Relaxed structures from a DFT study of a regular Si-O bond near the interface of orthorhombic Hf0.5Zr0.5O2(100) on amorphous SiO2

They can include metastable forms and reference structures, such as a clean host or a free molecule. Learned potentials proposed many of the starting structures, and made any amorphous part.

A reaction's end (FHHf25O174Si37Zr25), relaxed in HSE06:
263
Lattice="11.3069 0 0 0.0483 11.343 0 0 0 25.8547" pbc="T T T"
O 9.7 7.976 0.031
O 11.213 10.237 0.051
O 6.74 1.067 0.171
O 2.9 5.993 0.165
O 4.98 7.631 0.246
O 9.314 1.887 0.29
O 0.361 6.776 0.325
O 7.283 8.843 0.265
O 4.91 4.14 0.406
O 2.458 10.909 0.389
Hf 1.108 4.964 0.949
Zr 2.41 1.822 0.968
Zr 9.119 4.123 0.959
Hf 3.575 9.286 1.063
Zr 11.298 8.584 1.217
Zr 4.652 5.834 1.319
Zr 6.831 10.691 1.279
Hf 10.461 0.593 1.435
Hf 5.912 2.784 1.362
Hf 8.23 7.394 1.415
O 8.787 10.743 1.749
O 4.239 1.626 1.797
O 10.912 3.714 1.843
O 6.591 6.207 1.892
O 1.871 8.454 1.881
O 7.68 3.333 2.435
O 2.01 3.405 2.439
O 5.32 10.091 2.411
O 0.924 1.091 2.456
O 8.883 5.611 2.599
O 9.902 7.931 2.573
O 6.475 1.022 2.728
O 3.187 5.586 2.66
O 4.161 7.909 2.665
O 11.026 10.229 2.685
O 0.696 6.159 2.942
O 5.284 4.062 3
O 7.483 8.686 2.973
O 3.017 10.751 3.034
O 9.784 1.629 3.094
Zr 4.596 0.519 3.62
Zr 0.243 2.852 3.617
Zr 2.417 7.33 3.619
Zr 7.053 5.123 3.662
Zr 9.26 9.698 3.727
Hf 7.938 1.819 4.008
Hf 3.416 4.082 4.021
Hf 10.298 6.303 4.026
Hf 5.647 8.594 3.974
Hf 1.256 10.883 3.979
O 3.495 1.997 4.462
O 10.326 4.246 4.519
O 5.84 6.54 4.506
O 1.245 8.798 4.495
O 8.09 11.111 4.525
O 0.503 1.284 5.016
O 5.063 10.349 5.039
O 7.284 3.566 5.065
O 2.747 5.822 5.124
O 9.558 8.098 5.06
O 1.67 3.555 5.225
O 8.46 5.827 5.247
O 10.71 10.377 5.249
O 6.157 1.312 5.289
O 3.941 8.082 5.257
O 9.152 2.036 5.73
O 4.674 4.273 5.713
O 0.183 6.542 5.712
O 6.95 8.826 5.686
O 2.478 11.094 5.704
Zr 2.299 1.8 6.275
Zr 9.089 4.082 6.301
Zr 4.555 6.355 6.287
Zr 0.065 8.635 6.257
Zr 6.835 10.915 6.277
Hf 10.338 0.634 6.588
Hf 8.092 7.436 6.614
Hf 3.65 9.684 6.62
Hf 5.844 2.885 6.651
Hf 1.352 5.142 6.656
O 10.921 4.009 7.146
O 1.927 8.562 7.11
O 4.125 1.771 7.188
O 6.388 6.261 7.188
O 8.661 10.824 7.152
O 0.804 1.139 7.565
O 9.874 7.962 7.63
O 7.597 3.462 7.746
O 3.126 5.67 7.7
O 5.407 10.245 7.688
O 11.014 10.223 7.787
O 6.529 1.162 7.866
O 1.95 3.406 7.924
O 8.746 5.701 7.872
O 4.299 7.961 7.857
O 9.738 1.782 8.344
O 0.733 6.282 8.331
O 3.049 10.819 8.334
O 5.229 4.002 8.436
O 7.498 8.567 8.361
Zr 4.758 0.637 8.942
Zr 0.122 2.894 8.912
Zr 6.929 5.227 8.936
Zr 2.481 7.459 8.862
Zr 9.213 9.742 8.863
Hf 1.196 10.861 9.099
Hf 10.2 6.455 9.173
Hf 7.876 1.935 9.33
Hf 3.397 4.026 9.337
Hf 5.668 8.705 9.344
O 1.165 8.793 9.605
O 10.316 4.403 9.798
O 3.479 1.969 9.908
O 5.807 6.638 9.948
O 8.336 11.288 9.948
O 0.572 1.256 10.058
O 9.579 8.178 10.223
O 2.7 5.838 10.276
O 5.04 10.426 10.31
O 10.708 10.399 10.328
O 6.176 1.333 10.396
O 8.38 6.001 10.442
O 3.812 8.194 10.406
O 7.239 3.732 10.493
O 1.573 3.564 10.621
O 9.199 2.237 11
O 11.315 6.598 11.001
O 7.012 8.995 11.03
O 2.211 10.942 11.001
O 4.552 4.277 11.081
Zr 2.135 1.616 11.438
Zr 9.05 4.259 11.44
Zr 0.116 8.714 11.409
Zr 4.35 6.429 11.463
Hf 9.941 0.44 11.606
Zr 6.7 11.062 11.627
Hf 1.185 5.285 11.846
Hf 8.237 7.572 11.857
O 1.812 8.418 12.229
Hf 3.356 9.697 12.19
Hf 5.872 3.505 12.413
O 10.845 3.999 12.513
O 0.242 1.505 12.558
O 8.396 11.238 12.579
O 5.847 5.677 12.804
O 4.494 8.029 12.797
O 3.387 1.032 12.915
O 8.845 5.793 12.931
O 2.925 5.881 12.883
O 9.832 8.253 12.872
O 10.901 10.393 12.906
O 5.972 1.539 12.977
O 5.209 10.574 13.075
O 1.845 3.323 13.299
O 7.846 3.649 13.325
Si 0.25 2.863 13.396
O 7.144 7.816 13.529
Si 4.769 0.694 13.703
O 0.68 5.962 13.729
O 4.433 3.518 13.787
H 4.394 8.005 13.757
Si 10.305 9.352 13.996
Si 6.282 6.618 14.093
O 2.752 9.942 14.111
Si 8.365 4.929 14.235
Si 2.135 6.193 14.33
Si 3.011 3.583 14.496
O 0.303 8.84 14.772
O 11.038 2.667 14.858
O 7.109 5.589 15.012
F 5.116 7.056 15.066
O 2.488 7.536 15.114
Si 1.881 9.042 15.103
O 9.167 9.588 15.12
O 2.654 4.958 15.245
O 4.762 0.832 15.332
O 9.443 4.891 15.428
O 2.777 2.407 15.575
O 0.373 0.344 15.991
Si 11.062 1.807 16.216
Si 4.087 1.896 16.375
O 9.653 7.379 16.471
O 9.518 1.61 16.628
O 5.021 3.221 16.575
Si 9.263 8.951 16.626
O 1.82 9.617 16.635
Si 9.656 5.797 16.777
Si 0.587 10.534 17.134
O 0.536 2.683 17.322
O 7.493 3.073 17.32
O 11.014 5.191 17.409
O 7.84 9.119 17.425
O 10.488 9.729 17.361
Si 6.04 3.595 17.769
O 3.705 1.396 17.873
Si 8.712 2.202 17.888
O 8.586 5.54 17.937
O 6.089 5.16 18.191
Si 11.156 3.811 18.254
O 0.91 11.333 18.506
O 8.136 0.968 18.737
O 9.742 3.144 18.725
Si 7.134 8.882 18.894
Si 7.39 5.792 18.963
O 5.595 2.722 19.052
O 5.52 8.984 19.183
Si 4.284 1.829 19.344
O 7.427 7.357 19.296
O 0.751 4.141 19.527
O 1.307 6.792 19.715
O 7.818 9.953 19.889
Si 8.51 0.035 19.996
O 0.643 9.309 19.985
Si 0.377 10.886 19.966
O 4.714 0.495 20.116
O 10.125 11.158 20.086
O 3.351 2.644 20.406
O 7.541 5.033 20.381
O 3.135 8.621 20.402
Si 1.221 5.352 20.457
Si 1.589 8.158 20.547
Si 4.736 8.732 20.604
O 2.701 5.077 21.002
O 1.039 0.346 21.154
O 5.148 4.327 21.229
O 8.086 0.82 21.316
O 5.26 7.405 21.369
Si 3.64 3.87 21.462
Si 4.72 0.127 21.696
Si 6.664 4.592 21.668
O 0.228 5.482 21.73
O 5.089 9.9 21.674
O 1.066 7.931 22.069
O 7.301 3.222 22.217
O 3.31 0.383 22.384
Si 7.292 1.631 22.423
O 5.796 1.029 22.495
Si 1.736 0.603 22.573
O 6.587 5.741 22.815
Si 0.482 6.627 22.852
Si 5.533 6.976 22.907
O 1.435 2.088 23.148
O 3.432 3.608 23.052
O 4.161 6.628 23.675
O 10.433 6.78 23.707
O 1.267 10.887 23.694
O 8.096 1.39 23.807
O 6.218 8.182 23.769
O 1.664 6.242 23.862
Si 2.531 2.812 24.143
Si 2.891 6.931 24.673
O 3.314 1.704 24.997
O 2.736 8.461 25.159
Si 7.934 1.904 25.3
Si 10.209 6.441 25.292
Si 5.907 8.656 25.265
Si 1.155 11.077 25.277
O 1.879 3.56 25.488
O 10.693 4.797 25.538
O 5.234 10.083 25.64
O 7.451 3.405 25.656
O 0.595 1.199 25.787
O 8.658 5.895 25.84

A reaction's end (FHHf25O174Si37Zr25), relaxed in HSE06:
263
Lattice="11.3069 0 0 0.0483 11.343 0 0 0 25.8547" pbc="T T T"
O 9.725 7.962 0.015
O 2.908 5.994 0.098
O 11.229 10.235 0.063
O 6.78 1.056 0.165
O 4.992 7.644 0.209
O 7.308 8.838 0.246
O 9.347 1.872 0.264
O 0.398 6.779 0.28
O 4.933 4.125 0.389
O 2.483 10.915 0.354
Zr 9.158 4.108 0.949
Zr 2.44 1.818 0.95
Hf 1.142 4.986 0.974
Hf 3.597 9.29 1.035
Zr 11.331 8.568 1.201
Zr 4.674 5.839 1.261
Zr 6.872 10.681 1.268
Hf 10.489 0.589 1.434
Hf 5.946 2.776 1.352
Hf 8.258 7.378 1.39
O 8.823 10.739 1.746
O 4.277 1.605 1.767
O 10.953 3.701 1.843
O 6.619 6.189 1.853
O 1.903 8.45 1.867
O 0.963 1.07 2.45
O 7.723 3.312 2.423
O 5.353 10.075 2.381
O 2.052 3.378 2.452
O 3.209 5.564 2.597
O 8.922 5.596 2.577
O 4.2 7.892 2.624
O 9.936 7.913 2.555
O 6.509 1.01 2.741
O 11.059 10.215 2.687
O 0.734 6.152 2.903
O 7.526 8.685 2.94
O 5.328 4.04 2.984
O 3.052 10.733 3.006
O 9.828 1.623 3.094
Zr 4.625 0.496 3.597
Zr 0.296 2.831 3.61
Zr 7.097 5.102 3.637
Zr 2.471 7.32 3.596
Zr 9.305 9.678 3.715
Hf 5.691 8.581 3.933
Hf 7.988 1.803 4.015
Hf 3.471 4.066 3.992
Hf 10.344 6.29 4.008
Hf 1.294 10.868 3.968
O 5.879 6.53 4.447
O 3.568 1.984 4.454
O 10.405 4.24 4.515
O 1.299 8.784 4.481
O 8.159 11.095 4.522
O 0.561 1.268 5.014
O 7.352 3.551 5.044
O 9.625 8.083 5.046
O 5.125 10.334 4.999
O 2.812 5.801 5.075
O 1.736 3.534 5.225
O 8.53 5.812 5.201
O 3.981 8.076 5.205
O 6.258 1.278 5.346
O 10.767 10.365 5.267
O 7.023 8.811 5.638
O 9.234 2.021 5.741
O 4.743 4.249 5.683
O 0.252 6.526 5.688
O 2.539 11.091 5.684
Zr 4.634 6.337 6.245
Zr 2.357 1.788 6.27
Zr 9.171 4.071 6.284
Zr 0.125 8.62 6.255
Zr 6.923 10.871 6.271
Hf 10.426 0.628 6.604
Hf 5.905 2.876 6.65
Hf 1.416 5.123 6.636
Hf 8.176 7.415 6.576
Hf 3.711 9.674 6.565
O 6.497 6.206 7.067
O 1.978 8.59 7.104
O 4.177 1.747 7.19
O 11.007 3.964 7.16
O 8.733 10.857 7.182
O 0.884 1.127 7.572
O 3.196 5.665 7.641
O 9.954 7.95 7.627
O 5.451 10.248 7.616
O 7.689 3.421 7.696
O 8.846 5.683 7.826
O 4.362 7.967 7.753
O 11.089 10.215 7.818
O 2.048 3.386 7.946
O 6.573 1.161 7.994
O 0.808 6.261 8.304
O 7.587 8.594 8.271
O 9.849 1.755 8.426
O 5.294 3.955 8.386
O 3.13 10.812 8.364
Zr 2.572 7.445 8.813
Zr 4.79 0.643 8.943
Zr 0.249 2.875 8.948
Zr 7.015 5.193 8.872
Zr 9.293 9.725 8.869
Hf 10.293 6.411 9.175
Hf 5.747 8.739 9.212
Hf 1.287 10.777 9.15
Hf 8.002 1.912 9.34
Hf 3.473 4.016 9.361
O 5.819 6.634 9.603
O 1.226 8.729 9.622
O 10.38 4.348 9.811
O 8.405 11.28 9.998
O 0.781 1.21 10.068
O 3.627 1.933 10.087
O 2.791 5.836 10.185
O 9.673 8.146 10.22
O 5.265 10.492 10.201
O 3.936 8.209 10.31
O 7.389 3.691 10.381
O 8.479 5.962 10.375
O 10.78 10.372 10.361
O 6.303 1.448 10.651
O 1.705 3.55 10.676
O 7.082 8.963 10.883
O 4.811 4.293 10.956
O 0.089 6.539 11.027
O 9.241 2.227 11.149
O 2.247 10.775 11.184
Zr 4.535 6.504 11.259
Zr 0.198 8.649 11.437
Zr 2.209 1.47 11.541
Zr 9.12 4.29 11.468
Hf 9.959 0.38 11.648
Zr 6.739 10.918 11.697
Hf 8.269 7.554 11.79
Hf 1.382 5.314 11.917
Hf 5.956 3.035 12.035
O 6.418 6.385 12.089
O 1.919 8.166 12.224
O 0.252 1.492 12.529
O 10.964 4.098 12.53
O 3.347 5.476 12.624
O 8.44 11.142 12.619
Hf 3.286 9.525 12.655
H 3.843 4.655 12.864
O 4.672 7.868 12.909
O 9.909 8.193 12.859
O 8.801 5.804 12.964
O 10.973 10.333 12.951
O 3.352 0.641 13.125
O 5.977 1.286 13.111
O 7.435 3.823 13.203
O 5.244 10.337 13.179
O 1.879 3.173 13.332
Si 0.257 2.86 13.358
Si 6.094 7.27 13.471
O 7.293 8.301 13.461
O 4.393 3.358 13.554
Si 4.808 0.444 13.848
O 1.229 6 13.805
Si 10.266 9.308 14.009
Si 7.789 5.183 14.095
Si 3.077 3.354 14.497
O 6.468 6.065 14.532
O 2.68 9.425 14.527
O 10.913 2.667 14.77
F 3.856 6.67 14.827
Si 2.355 6.135 14.945
O 0.153 8.768 14.926
O 9.075 9.639 15.061
O 2.692 4.616 15.409
O 4.841 0.58 15.478
O 2.859 2.117 15.507
O 8.63 5.011 15.461
Si 1.627 8.781 15.58
O 0.208 0.339 15.992
O 1.873 7.241 16.025
Si 10.958 1.837 16.149
Si 4.111 1.695 16.433
O 9.347 7.411 16.433
O 9.417 1.688 16.575
O 5.013 3.054 16.564
Si 9.012 8.999 16.564
Si 9.303 5.822 16.703
O 1.517 9.653 16.949
O 10.725 5.118 17.031
O 0.484 2.747 17.191
Si 0.257 10.616 17.233
O 7.565 9.182 17.326
O 7.433 3.039 17.442
O 10.17 9.784 17.398
Si 5.959 3.544 17.785
O 3.663 1.296 17.941
Si 8.7 2.199 17.918
Si 11.054 3.899 18.061
O 5.981 5.13 18.121
O 8.52 5.57 18.073
O 0.364 0.197 18.558
O 9.743 3.165 18.699
O 8.259 0.91 18.756
Si 6.938 8.926 18.825
Si 7.22 5.809 18.958
O 5.477 2.744 19.093
O 7.166 7.384 19.189
O 5.351 9.104 19.198
O 0.673 4.398 19.257
Si 4.202 1.815 19.404
O 1.29 6.943 19.671
O 7.715 9.918 19.828
O 0.661 9.46 19.925
Si 0.188 10.979 20.059
Si 8.449 11.326 20.061
O 4.701 0.539 20.221
Si 1.16 5.472 20.329
O 3.23 2.639 20.42
O 7.382 5.077 20.381
O 3.072 8.719 20.538
O 9.959 11.033 20.468
Si 1.521 8.28 20.553
Si 4.673 8.816 20.663
O 2.615 5.099 20.883
O 0.942 0.472 21.16
O 5.033 4.343 21.241
O 7.777 0.807 21.27
Si 3.516 3.903 21.435
O 5.243 7.466 21.353
O 0.181 5.554 21.621
Si 6.548 4.604 21.677
Si 4.66 0.166 21.798
O 5.066 9.946 21.762
O 0.899 8.026 22.031
O 7.2 3.24 22.217
O 3.209 0.398 22.396
Si 7.168 1.655 22.458
Si 1.645 0.65 22.587
O 5.669 1.088 22.663
O 6.515 5.752 22.819
Si 0.422 6.665 22.786
Si 5.509 7.021 22.887
O 3.295 3.687 23.028
O 1.352 2.12 23.192
O 4.129 6.692 23.637
O 10.393 6.736 23.679
O 6.236 8.201 23.746
O 1.194 10.9 23.682
O 8.088 1.415 23.772
O 1.641 6.311 23.766
Si 2.479 2.843 24.147
Si 2.855 6.96 24.628
O 3.305 1.734 24.959
O 2.716 8.482 25.147
Si 5.932 8.67 25.242
Si 7.963 1.899 25.282
Si 10.228 6.425 25.274
Si 1.159 11.076 25.27
O 1.877 3.567 25.519
O 10.726 4.794 25.547
O 5.261 10.095 25.62
O 7.479 3.397 25.651
O 0.613 1.198 25.793
O 8.68 5.877 25.823
